Relaxed structures from a DFT study of F in place of O at the head-to-tail 90° domain wall on (101) in tetragonal PbTiO3

They can include metastable forms and reference structures, such as a clean host or a free molecule. Learned potentials proposed many of the starting structures, and made any amorphous part.

The defect with the wall at one place (FO155Pb52Ti52, charge +1), relaxed in r2SCAN+rVV10:
260
Lattice="5.7218 7.7498 0 -5.7218 7.7498 0 3.587 -0.0001 37.0891" pbc="T T T"
O -4.172 5.814 0.409
O 1.55 5.813 0.41
O -4.173 9.687 0.409
O 1.549 9.688 0.41
O -1.3 1.939 0.467
O -1.3 5.813 0.466
O -1.3 9.688 0.466
O -1.3 13.563 0.467
O 0.15 3.876 1.835
O 0.15 7.751 1.835
O 5.871 7.751 1.835
O 0.15 11.626 1.834
Ti -0.038 1.939 2.099
Ti -0.038 5.814 2.099
Ti -0.038 9.689 2.099
Ti -0.038 13.564 2.099
Pb 2.725 3.877 2.23
Pb -2.996 7.752 2.23
Pb 2.725 7.752 2.23
Pb 2.725 11.627 2.23
O 1.5 1.939 3.274
O -1.361 5.814 3.287
O 1.5 5.814 3.274
O 4.361 5.814 3.288
O -1.36 9.689 3.287
O 1.5 9.689 3.274
O 4.361 9.689 3.288
O 1.5 13.564 3.274
O 2.821 3.877 4.691
O -2.9 7.752 4.691
O 2.821 7.752 4.691
O 2.821 11.627 4.691
Ti -3.148 5.814 4.961
Ti 2.574 5.815 4.961
Ti -3.148 9.689 4.961
Ti 2.574 9.689 4.961
Pb -0.404 3.877 5.072
Pb -0.404 7.752 5.072
Pb 5.318 7.752 5.072
Pb -0.404 11.627 5.072
O 1.266 1.94 6.141
O -1.588 5.814 6.133
O 1.266 5.814 6.141
O 4.134 5.814 6.133
O -1.588 9.689 6.133
O 1.266 9.689 6.141
O 4.134 9.689 6.133
O 1.266 13.564 6.141
O -0.28 3.877 7.558
O -0.28 7.752 7.558
O 5.442 7.752 7.558
O -0.28 11.627 7.558
Ti -0.537 1.94 7.817
Ti -0.537 5.815 7.817
Ti -0.537 9.69 7.817
Ti -0.537 13.564 7.817
Pb 2.203 3.877 7.931
Pb -3.519 7.752 7.931
Pb 2.203 7.752 7.931
Pb 2.203 11.627 7.931
O 1.032 1.94 8.992
O -1.843 5.815 9.002
O 1.032 5.814 8.992
O 3.878 5.815 9.001
O -1.843 9.689 9.002
O 1.032 9.69 8.992
O 3.878 9.69 9.001
O 1.032 13.565 8.992
O 2.335 3.877 10.419
O -3.387 7.752 10.419
O 2.335 7.752 10.419
O 2.335 11.627 10.419
Ti 2.088 1.939 10.674
Ti 2.088 5.814 10.673
Ti 2.088 9.689 10.674
Ti 2.088 13.564 10.674
Pb -0.9 3.877 10.778
Pb -0.9 7.752 10.778
Pb 4.822 7.752 10.777
Pb -0.9 11.626 10.777
O -2.07 5.814 11.847
O 3.652 5.814 11.846
O -2.07 9.689 11.847
O 3.652 9.69 11.846
O 0.776 1.94 11.864
O 0.776 5.814 11.863
O 0.776 9.689 11.864
O 0.776 13.564 11.864
O -0.751 3.877 13.258
O -0.752 7.752 13.259
O 4.97 7.752 13.258
O -0.752 11.627 13.258
Ti -0.937 5.813 13.526
Ti 4.785 5.814 13.524
Ti -0.937 9.689 13.526
Ti 4.785 9.689 13.524
Pb 1.806 3.875 13.597
Pb -3.916 7.751 13.598
Pb 1.806 7.751 13.597
Pb 1.806 11.627 13.597
O 0.575 1.939 14.67
O -2.295 5.813 14.729
O 0.575 5.814 14.67
O 3.425 5.813 14.726
O -2.295 9.689 14.728
O 0.575 9.689 14.67
O 3.425 9.69 14.726
O 0.575 13.564 14.67
O 1.962 3.876 16.095
O -3.757 7.751 16.093
O 1.963 7.751 16.091
O 1.962 11.626 16.095
Ti 2.159 1.938 16.337
Ti 2.158 5.812 16.332
Ti 2.158 9.688 16.332
Ti 2.159 13.563 16.337
Pb -0.596 3.871 16.442
Pb -0.596 7.75 16.444
Pb 5.128 7.75 16.442
Pb -0.597 11.629 16.442
O 0.606 1.937 17.518
O -2.253 5.814 17.547
O 0.605 5.817 17.518
O 3.469 5.813 17.539
O -2.253 9.687 17.546
O 0.605 9.684 17.518
O 3.469 9.688 17.539
O 0.606 13.564 17.518
O -0.731 3.877 18.931
O -0.737 7.75 18.948
O 4.988 7.75 18.937
O -0.731 11.624 18.931
Ti -0.488 5.808 19.17
Ti 5.234 5.813 19.176
Ti -0.488 9.692 19.17
Ti 5.234 9.687 19.176
Pb 2.503 3.869 19.293
Pb -3.223 7.75 19.296
Pb 2.512 7.75 19.274
Pb 2.503 11.63 19.293
O 0.807 1.946 20.377
O -2.047 5.806 20.378
O 0.806 5.817 20.379
O 3.672 5.803 20.37
O -2.047 9.694 20.378
O 0.806 9.683 20.379
O 3.671 9.697 20.369
O 0.807 13.553 20.377
O 2.348 3.874 21.811
O -3.36 7.749 21.788
O 2.35 7.75 21.764
O 2.348 11.625 21.81
Ti 2.613 5.812 22.044
Pb -0.099 7.749 22.014
Ti 2.613 9.687 22.044
Ti 2.641 1.929 22.063
Pb -0.108 3.839 22.094
Pb 5.604 7.749 22.12
Pb -0.108 11.659 22.094
Ti 2.641 13.57 22.063
O 1.042 1.928 23.214
O 3.914 5.818 23.229
O 1.021 5.853 23.216
O 1.021 9.646 23.216
O -1.78 9.656 23.25
O 3.914 9.681 23.229
O 1.042 13.57 23.214
O -1.78 5.843 23.25
O -0.252 3.852 24.64
O 5.452 7.749 24.631
O -0.252 11.646 24.64
F -0.233 7.749 24.663
Ti -0.041 5.682 24.868
Ti 5.694 5.847 24.892
Ti 5.694 9.652 24.892
Ti -0.041 9.817 24.868
Pb 2.918 3.891 25.035
Pb 2.929 7.75 25.023
Pb 2.918 11.607 25.035
Pb -2.873 7.749 25.056
O -1.571 5.849 26.046
O 1.278 5.791 26.038
O -1.571 9.649 26.045
O 1.277 9.707 26.038
O 1.295 1.909 26.061
O 4.136 5.813 26.058
O 4.136 9.685 26.058
O 1.295 13.589 26.061
O 2.856 3.868 27.472
O -2.886 7.749 27.492
O 2.84 7.749 27.484
O 2.856 11.631 27.472
Ti 3.104 1.935 27.762
Ti 3.1 5.814 27.766
Ti 3.1 9.685 27.767
Ti 3.105 13.563 27.763
Pb 0.35 3.868 27.913
Pb 0.347 7.75 27.893
Pb 6.067 7.749 27.921
Pb 0.35 11.63 27.913
O 1.547 1.941 28.933
O -1.302 5.813 28.929
O 1.54 5.802 28.92
O 4.412 5.813 28.935
O -1.303 9.685 28.928
O 1.54 9.696 28.92
O 4.412 9.686 28.936
O 1.547 13.557 28.933
O 0.259 7.749 30.343
O 0.252 3.874 30.359
O 5.981 7.749 30.363
O 0.253 11.624 30.359
Ti 0.504 5.813 30.636
Ti 6.231 5.811 30.644
Ti 0.504 9.686 30.636
Ti 6.231 9.688 30.644
Pb 3.481 3.876 30.769
Pb -2.241 7.749 30.766
Pb 3.48 7.749 30.772
Pb 3.481 11.623 30.769
O 1.825 1.939 31.81
O -1.052 5.817 31.798
O 1.823 5.814 31.8
O 4.67 5.812 31.802
O -1.052 9.682 31.798
O 1.823 9.685 31.8
O 4.67 9.686 31.802
O 1.825 13.56 31.81
O 3.38 3.875 33.227
O -2.345 7.75 33.229
O 3.378 7.75 33.23
O 3.379 11.624 33.227
Ti 3.616 1.937 33.508
Ti 3.618 5.812 33.509
Ti 3.618 9.687 33.509
Ti 3.616 13.563 33.507
Pb 0.877 3.876 33.627
Pb 0.876 7.75 33.626
Pb 6.599 7.75 33.627
Pb 0.876 11.623 33.627
O 2.063 1.938 34.667
O -0.782 5.813 34.679
O 2.063 5.811 34.666
O 4.94 5.812 34.681
O -0.782 9.687 34.679
O 2.063 9.688 34.666
O 4.94 9.688 34.681
O 2.063 13.561 34.667
O 0.749 3.876 36.08
O 0.75 7.75 36.078
O 6.471 7.75 36.08
O 0.748 11.625 36.08
Ti 0.921 5.813 36.368
Ti 6.643 5.813 36.369
Ti 0.921 9.688 36.368
Ti 6.643 9.688 36.369
Pb 3.893 3.875 36.458
Pb -1.829 7.751 36.458
Pb 3.893 7.751 36.459
Pb 3.892 11.627 36.458

The defect with the wall at one place (FO155Pb52Ti52, charge +1), relaxed in r2SCAN+rVV10:
260
Lattice="5.7218 7.7498 0 -5.7218 7.7498 0 2.1353 -0.0001 37.0891" pbc="T T T"
O 1.108 1.938 0.401
O 1.107 5.814 0.401
O 1.107 9.688 0.401
O 1.108 13.563 0.401
O -1.744 5.812 0.458
O 3.977 5.813 0.46
O -1.744 9.689 0.458
O 3.976 9.689 0.46
O -0.285 3.876 1.827
O -0.286 7.751 1.823
O 5.434 7.751 1.825
O -0.285 11.626 1.826
Ti -0.484 1.938 2.069
Ti -0.483 5.813 2.064
Ti -0.483 9.689 2.064
Ti -0.484 13.563 2.069
Pb 2.273 3.872 2.175
Pb -3.451 7.751 2.175
Pb 2.273 7.75 2.177
Pb 2.274 11.629 2.175
O 1.068 1.937 3.25
O -1.794 5.813 3.271
O 1.068 5.817 3.251
O 3.928 5.814 3.278
O -1.794 9.689 3.271
O 1.069 9.684 3.251
O 3.928 9.688 3.278
O 1.068 13.564 3.25
O 2.397 3.878 4.665
O -3.322 7.751 4.671
O 2.404 7.751 4.681
O 2.397 11.624 4.665
Ti -3.571 5.813 4.911
Ti 2.151 5.809 4.905
Ti -3.571 9.688 4.911
Ti 2.151 9.693 4.905
Pb -0.84 3.87 5.028
Pb -0.849 7.751 5.009
Pb 4.887 7.751 5.03
Pb -0.84 11.631 5.027
O 0.855 1.948 6.111
O -2.01 5.803 6.104
O 0.856 5.819 6.113
O 3.709 5.807 6.111
O -2.01 9.698 6.104
O 0.856 9.683 6.113
O 3.709 9.696 6.112
O 0.854 13.554 6.11
O -0.695 3.876 7.547
O -0.698 7.751 7.5
O 5.013 7.751 7.524
O -0.695 11.626 7.547
Pb 1.758 3.841 7.831
Ti -0.964 5.814 7.781
Ti 4.731 5.821 7.799
Pb 1.749 7.751 7.751
Ti -0.964 9.688 7.781
Ti 4.731 9.681 7.8
Pb 1.758 11.66 7.831
Pb -3.954 7.751 7.857
O 0.606 1.93 8.95
O 0.606 13.572 8.95
O -2.266 5.819 8.964
O 3.428 5.844 8.984
O 0.627 5.856 8.952
O 0.627 9.646 8.952
O -2.266 9.683 8.964
O 3.428 9.659 8.984
O 1.893 3.854 10.378
O -3.81 7.751 10.369
F 1.874 7.751 10.402
O 1.894 11.648 10.378
Ti 1.668 1.903 10.631
Ti 1.681 5.684 10.607
Ti 1.681 9.818 10.607
Ti 1.669 13.598 10.63
Pb -1.278 3.892 10.772
Pb 4.513 7.75 10.792
Pb -1.289 7.75 10.76
Pb -1.279 11.608 10.772
O 0.344 1.911 11.797
O -2.495 5.815 11.796
O 0.361 5.792 11.774
O 3.212 5.852 11.783
O 3.212 9.649 11.783
O -2.495 9.687 11.796
O 0.362 9.71 11.774
O 0.344 13.59 11.797
O -1.213 3.869 13.208
O -1.198 7.751 13.221
O 4.53 7.75 13.229
O -1.214 11.632 13.208
Ti -1.454 5.814 13.503
Ti 4.263 5.815 13.499
Ti -1.455 9.687 13.503
Ti 4.263 9.686 13.499
Pb 1.295 3.869 13.649
Pb 1.299 7.75 13.63
Pb 1.295 11.631 13.649
Pb -4.421 7.75 13.656
O 0.099 1.942 14.669
O -2.767 5.813 14.672
O 0.106 5.804 14.657
O 2.947 5.815 14.664
O -2.767 9.687 14.672
O 0.106 9.697 14.657
O 2.948 9.686 14.664
O 0.099 13.559 14.669
O 1.401 3.875 16.093
O -4.326 7.75 16.096
O 1.395 7.75 16.077
O 1.402 11.625 16.093
Ti 1.15 1.939 16.378
Ti 1.154 5.814 16.37
Ti 1.154 9.687 16.37
Ti 1.15 13.562 16.378
Pb -1.822 3.876 16.502
Pb -1.821 7.75 16.505
Pb 3.9 7.75 16.499
Pb -1.822 11.624 16.502
O -0.166 1.939 17.544
O -3.011 5.813 17.536
O -0.164 5.815 17.535
O 2.711 5.817 17.532
O -3.011 9.688 17.536
O -0.164 9.686 17.535
O 2.711 9.683 17.532
O -0.166 13.561 17.544
O -1.711 3.875 18.958
O -1.71 7.75 18.96
O 4.013 7.75 18.96
O -1.712 11.625 18.958
Ti -1.947 5.812 19.24
Ti 3.777 5.813 19.239
Ti -1.947 9.688 19.24
Ti 3.777 9.687 19.239
Pb 0.794 3.876 19.358
Pb 6.516 7.75 19.359
Pb 0.794 7.75 19.358
Pb 0.794 11.624 19.358
O 2.454 1.938 20.413
O -0.391 5.812 20.397
O 2.455 5.813 20.411
O 5.33 5.812 20.399
O -0.391 9.688 20.397
O 2.455 9.687 20.411
O 5.331 9.688 20.399
O 2.454 13.562 20.413
O 0.93 3.876 21.81
O 0.929 7.75 21.809
O 6.651 7.75 21.81
O 0.93 11.625 21.81
Ti 0.757 1.938 22.099
Ti 0.757 5.813 22.099
Ti 0.757 9.688 22.099
Ti 0.757 13.562 22.099
Pb 3.506 3.876 22.189
Pb -2.216 7.75 22.19
Pb 3.506 7.75 22.189
Pb 3.506 11.625 22.189
O 2.265 1.938 23.229
O 2.265 5.813 23.228
O 2.265 9.687 23.228
O 2.265 13.562 23.229
O -0.606 5.813 23.287
O 5.117 5.813 23.287
O -0.605 9.687 23.287
O 5.116 9.688 23.287
O 3.668 3.875 24.654
O -2.054 7.75 24.654
O 3.668 7.75 24.654
O 3.668 11.625 24.654
Ti -1.869 5.813 24.919
Ti 3.854 5.813 24.92
Ti -1.868 9.688 24.919
Ti 3.853 9.688 24.919
Pb 1.088 3.876 25.051
Pb 1.088 7.75 25.051
Pb 6.81 7.751 25.051
Pb 1.088 11.625 25.051
O 2.318 1.938 26.095
O -0.543 5.813 26.106
O 2.318 5.813 26.094
O 5.179 5.813 26.107
O -0.543 9.688 26.106
O 2.318 9.688 26.094
O 5.179 9.688 26.107
O 2.318 13.563 26.095
O 1 3.875 27.512
O 1 7.75 27.512
O 6.722 7.75 27.512
O 1 11.625 27.512
Ti 1.248 1.938 27.782
Ti 1.248 5.813 27.782
Ti 1.248 9.688 27.782
Ti 1.248 13.563 27.782
Pb 4.225 3.876 27.893
Pb -1.496 7.75 27.893
Pb 4.225 7.751 27.893
Pb 4.225 11.626 27.893
O 2.557 1.938 28.961
O -0.311 5.813 28.954
O 2.557 5.813 28.961
O 5.411 5.813 28.954
O -0.311 9.688 28.954
O 2.557 9.688 28.961
O 5.411 9.688 28.954
O 2.557 13.563 28.961
O 4.104 3.876 30.379
O -1.618 7.75 30.379
O 4.104 7.751 30.379
O 4.104 11.625 30.379
Ti -1.36 5.813 30.639
Ti 4.362 5.813 30.639
Ti -1.36 9.688 30.639
Ti 4.362 9.688 30.639
Pb 1.622 3.876 30.753
Pb 1.622 7.751 30.752
Pb 7.344 7.75 30.752
Pb 1.622 11.626 30.752
O 2.793 1.938 31.813
O -0.053 5.813 31.822
O 2.793 5.813 31.813
O 5.669 5.813 31.822
O -0.053 9.688 31.822
O 2.793 9.688 31.813
O 5.669 9.688 31.822
O 2.793 13.563 31.813
O 1.488 3.876 33.24
O 1.488 7.751 33.239
O 7.21 7.751 33.24
O 1.488 11.626 33.24
Ti 1.735 1.938 33.495
Ti 1.735 5.813 33.494
Ti 1.735 9.688 33.494
Ti 1.735 13.563 33.494
Pb 4.724 3.876 33.598
Pb -0.998 7.75 33.598
Pb 4.724 7.75 33.599
Pb 4.724 11.625 33.598
O 3.046 1.938 34.685
O 0.169 5.813 34.667
O 3.046 5.813 34.685
O 5.892 5.813 34.668
O 0.169 9.688 34.667
O 3.046 9.688 34.685
O 5.892 9.688 34.668
O 3.046 13.563 34.685
O 4.57 3.876 36.078
O -1.151 7.751 36.078
O 4.57 7.751 36.079
O 4.57 11.626 36.078
Ti -0.967 5.813 36.344
Ti 4.755 5.813 36.345
Ti -0.967 9.688 36.344
Ti 4.755 9.688 36.345
Pb 2.015 3.874 36.419
Pb 2.015 7.75 36.418
Pb 7.736 7.75 36.419
Pb 2.015 11.627 36.418

The defect with the wall at one place (FO155Pb52Ti52, charge +1), relaxed in r2SCAN+rVV10:
260
Lattice="5.7218 7.7498 0 -5.7218 7.7498 0 3.587 -0.0001 37.0891" pbc="T T T"
O -4.187 5.813 0.414
O 1.535 5.813 0.414
O -4.187 9.688 0.414
O 1.535 9.688 0.414
O -1.317 1.938 0.472
O -1.317 5.813 0.472
O -1.317 9.688 0.472
O -1.317 13.563 0.472
O 0.133 3.876 1.839
O 0.133 7.751 1.839
O 5.855 7.751 1.839
O 0.133 11.626 1.839
Ti -0.056 1.938 2.094
Ti -0.056 5.813 2.094
Ti -0.056 9.688 2.094
Ti -0.057 13.563 2.094
Pb 2.707 3.876 2.22
Pb -3.015 7.751 2.22
Pb 2.707 7.751 2.22
Pb 2.707 11.626 2.22
O 1.483 1.939 3.275
O -1.377 5.813 3.289
O 1.483 5.813 3.275
O 4.345 5.813 3.289
O -1.377 9.688 3.289
O 1.483 9.688 3.275
O 4.345 9.688 3.289
O 1.483 13.563 3.275
O 2.801 3.876 4.693
O -2.921 7.751 4.693
O 2.801 7.751 4.693
O 2.801 11.626 4.693
Ti -3.175 5.814 4.954
Ti 2.547 5.814 4.954
Ti -3.175 9.688 4.954
Ti 2.547 9.688 4.954
Pb -0.432 3.876 5.057
Pb -0.432 7.751 5.056
Pb 5.29 7.751 5.057
Pb -0.432 11.626 5.057
O 1.243 1.939 6.14
O -1.611 5.814 6.13
O 1.242 5.813 6.139
O 4.11 5.814 6.131
O -1.611 9.688 6.13
O 1.242 9.689 6.139
O 4.11 9.688 6.131
O 1.243 13.563 6.14
O -0.304 3.876 7.557
O -0.304 7.751 7.558
O 5.418 7.751 7.558
O -0.304 11.626 7.557
Ti -0.568 1.939 7.807
Ti -0.568 5.814 7.806
Ti -0.568 9.689 7.806
Ti -0.568 13.564 7.807
Pb 2.17 3.876 7.915
Pb -3.552 7.751 7.916
Pb 2.17 7.751 7.915
Pb 2.17 11.626 7.915
O 1.005 1.94 8.988
O -1.87 5.814 8.996
O 1.005 5.813 8.987
O 3.852 5.815 8.997
O -1.87 9.689 8.996
O 1.005 9.689 8.988
O 3.852 9.688 8.997
O 1.005 13.563 8.988
O 2.31 3.877 10.416
O -3.412 7.751 10.415
O 2.31 7.751 10.413
O 2.31 11.626 10.416
Ti 2.055 1.94 10.661
Ti 2.056 5.814 10.661
Ti 2.056 9.688 10.661
Ti 2.055 13.563 10.661
Pb -0.933 3.879 10.754
Pb -0.933 7.751 10.754
Pb 4.787 7.751 10.758
Pb -0.933 11.623 10.754
O -2.094 5.815 11.834
O 3.627 5.816 11.837
O -2.094 9.688 11.834
O 3.627 9.687 11.837
O 0.749 1.937 11.86
O 0.75 5.814 11.857
O 0.75 9.689 11.857
O 0.749 13.566 11.86
O -0.773 3.875 13.247
O -0.773 11.628 13.247
O -0.775 7.751 13.252
O 4.948 7.751 13.265
Ti -0.959 5.815 13.503
Ti 4.766 5.807 13.499
Ti -0.959 9.687 13.503
Ti 4.766 9.695 13.499
Pb 1.795 3.885 13.587
Pb -3.915 7.75 13.566
Pb 1.785 7.75 13.589
Pb 1.795 11.616 13.588
O 0.549 1.936 14.665
O -2.316 5.803 14.709
O 0.548 5.804 14.66
O 3.411 5.809 14.715
O -2.316 9.699 14.709
O 0.548 9.699 14.66
O 3.411 9.694 14.715
O 0.548 13.568 14.665
O 1.949 3.879 16.096
O -3.771 7.751 16.053
O 1.959 7.751 16.07
O 1.949 11.623 16.097
Ti 2.143 1.938 16.33
Ti 2.176 5.822 16.347
Pb 5.147 7.749 16.296
Ti 2.176 9.679 16.347
Ti 2.143 13.563 16.33
Pb -0.586 3.92 16.383
Pb -0.601 7.749 16.414
Pb -0.587 11.578 16.383
O 0.584 1.899 17.505
O -2.258 5.818 17.52
O 0.606 5.823 17.503
O 3.491 5.848 17.541
O -2.258 9.683 17.52
O 0.605 9.678 17.503
O 3.491 9.653 17.542
O 0.585 13.604 17.505
O -0.705 3.898 18.919
O -0.722 7.75 18.911
F 5.039 7.75 18.944
O -0.705 11.603 18.919
Ti 5.217 5.683 19.153
Ti -0.491 5.847 19.18
Ti -0.491 9.653 19.18
Ti 5.217 9.817 19.153
Pb 2.455 3.857 19.313
Pb -3.256 7.75 19.3
Pb 2.389 7.751 19.333
Pb 2.455 11.644 19.313
O 0.818 1.958 20.32
O -2.042 5.814 20.344
O 0.835 5.839 20.346
O 3.695 5.85 20.331
O -2.042 9.686 20.344
O 0.835 9.661 20.346
O 3.695 9.65 20.332
O 0.818 13.542 20.32
O 2.392 3.881 21.754
O -3.345 7.75 21.766
O 2.374 7.75 21.775
O 2.393 11.619 21.754
Ti 2.633 1.936 22.05
Ti 2.638 5.814 22.046
Ti 2.638 9.686 22.046
Ti 2.633 13.564 22.05
Pb -0.117 3.881 22.196
Pb -0.121 7.75 22.204
Pb 5.601 7.749 22.176
Pb -0.117 11.618 22.197
O 1.074 1.947 23.204
O -1.776 5.814 23.219
O 1.081 5.808 23.217
O 3.953 5.813 23.212
O -1.776 9.686 23.219
O 1.081 9.691 23.218
O 3.953 9.686 23.212
O 1.074 13.553 23.204
O -0.222 3.875 24.641
O -0.215 7.75 24.645
O 5.506 7.75 24.624
O -0.221 11.624 24.641
Ti 0.032 5.811 24.925
Ti 5.749 5.813 24.917
Ti 0.032 9.688 24.925
Ti 5.749 9.686 24.917
Pb 3 7.75 25.049
Pb 3 3.873 25.052
Pb -2.723 7.75 25.055
Pb 3 11.626 25.052
O 1.343 1.935 26.083
O -1.529 5.813 26.084
O 1.345 5.811 26.093
O 4.192 5.817 26.08
O -1.529 9.687 26.084
O 1.345 9.689 26.093
O 4.192 9.683 26.08
O 1.343 13.564 26.083
O 2.893 3.875 27.507
O -2.831 7.75 27.509
O 2.889 7.75 27.509
O 2.892 11.625 27.507
Ti 3.14 1.938 27.787
Ti 3.138 5.813 27.785
Ti 3.138 9.687 27.785
Ti 3.14 13.562 27.786
Pb 0.391 3.874 27.915
Pb 0.391 7.75 27.916
Pb 6.112 7.75 27.914
Pb 0.391 11.626 27.915
O 1.578 1.938 28.949
O 1.578 13.561 28.95
O -1.27 5.812 28.959
O 1.578 5.811 28.951
O 4.451 5.813 28.956
O -1.27 9.688 28.959
O 1.578 9.688 28.951
O 4.451 9.687 28.956
O 0.275 3.875 30.376
O 0.276 7.75 30.376
O 5.998 7.75 30.375
O 0.275 11.625 30.376
Ti 0.524 5.812 30.65
Ti 6.246 5.813 30.65
Ti 6.246 9.688 30.65
Ti 0.524 9.688 30.65
Pb 3.501 3.876 30.772
Pb -2.22 7.75 30.773
Pb 3.501 7.75 30.772
Pb 3.501 11.625 30.772
O 1.837 1.938 31.823
O -1.039 5.812 31.817
O 1.837 5.812 31.823
O 4.683 5.813 31.816
O -1.039 9.687 31.817
O 1.837 9.688 31.823
O 4.683 9.687 31.816
O 1.837 13.563 31.823
O 3.378 3.875 33.241
O -2.344 7.75 33.242
O 3.377 7.75 33.241
O 3.378 11.625 33.241
Ti 3.617 1.938 33.511
Ti 3.616 5.813 33.511
Ti 3.616 9.688 33.511
Ti 3.617 13.563 33.511
Pb 0.88 3.875 33.624
Pb 0.88 7.75 33.624
Pb 6.602 7.75 33.624
Pb 0.88 11.625 33.624
O 2.057 1.938 34.676
O -0.789 5.813 34.692
O 2.057 5.813 34.676
O 4.933 5.813 34.692
O -0.789 9.688 34.692
O 2.057 9.688 34.676
O 4.933 9.688 34.692
O 2.057 13.562 34.676
O 0.733 3.875 36.087
O 0.733 7.75 36.087
O 6.455 7.75 36.087
O 0.733 11.625 36.087
Ti 0.911 5.813 36.367
Ti 6.633 5.813 36.367
Ti 0.911 9.688 36.367
Ti 6.633 9.688 36.367
Pb 3.89 3.876 36.45
Pb -1.831 7.751 36.45
Pb 3.89 7.751 36.45
Pb 3.89 11.626 36.45
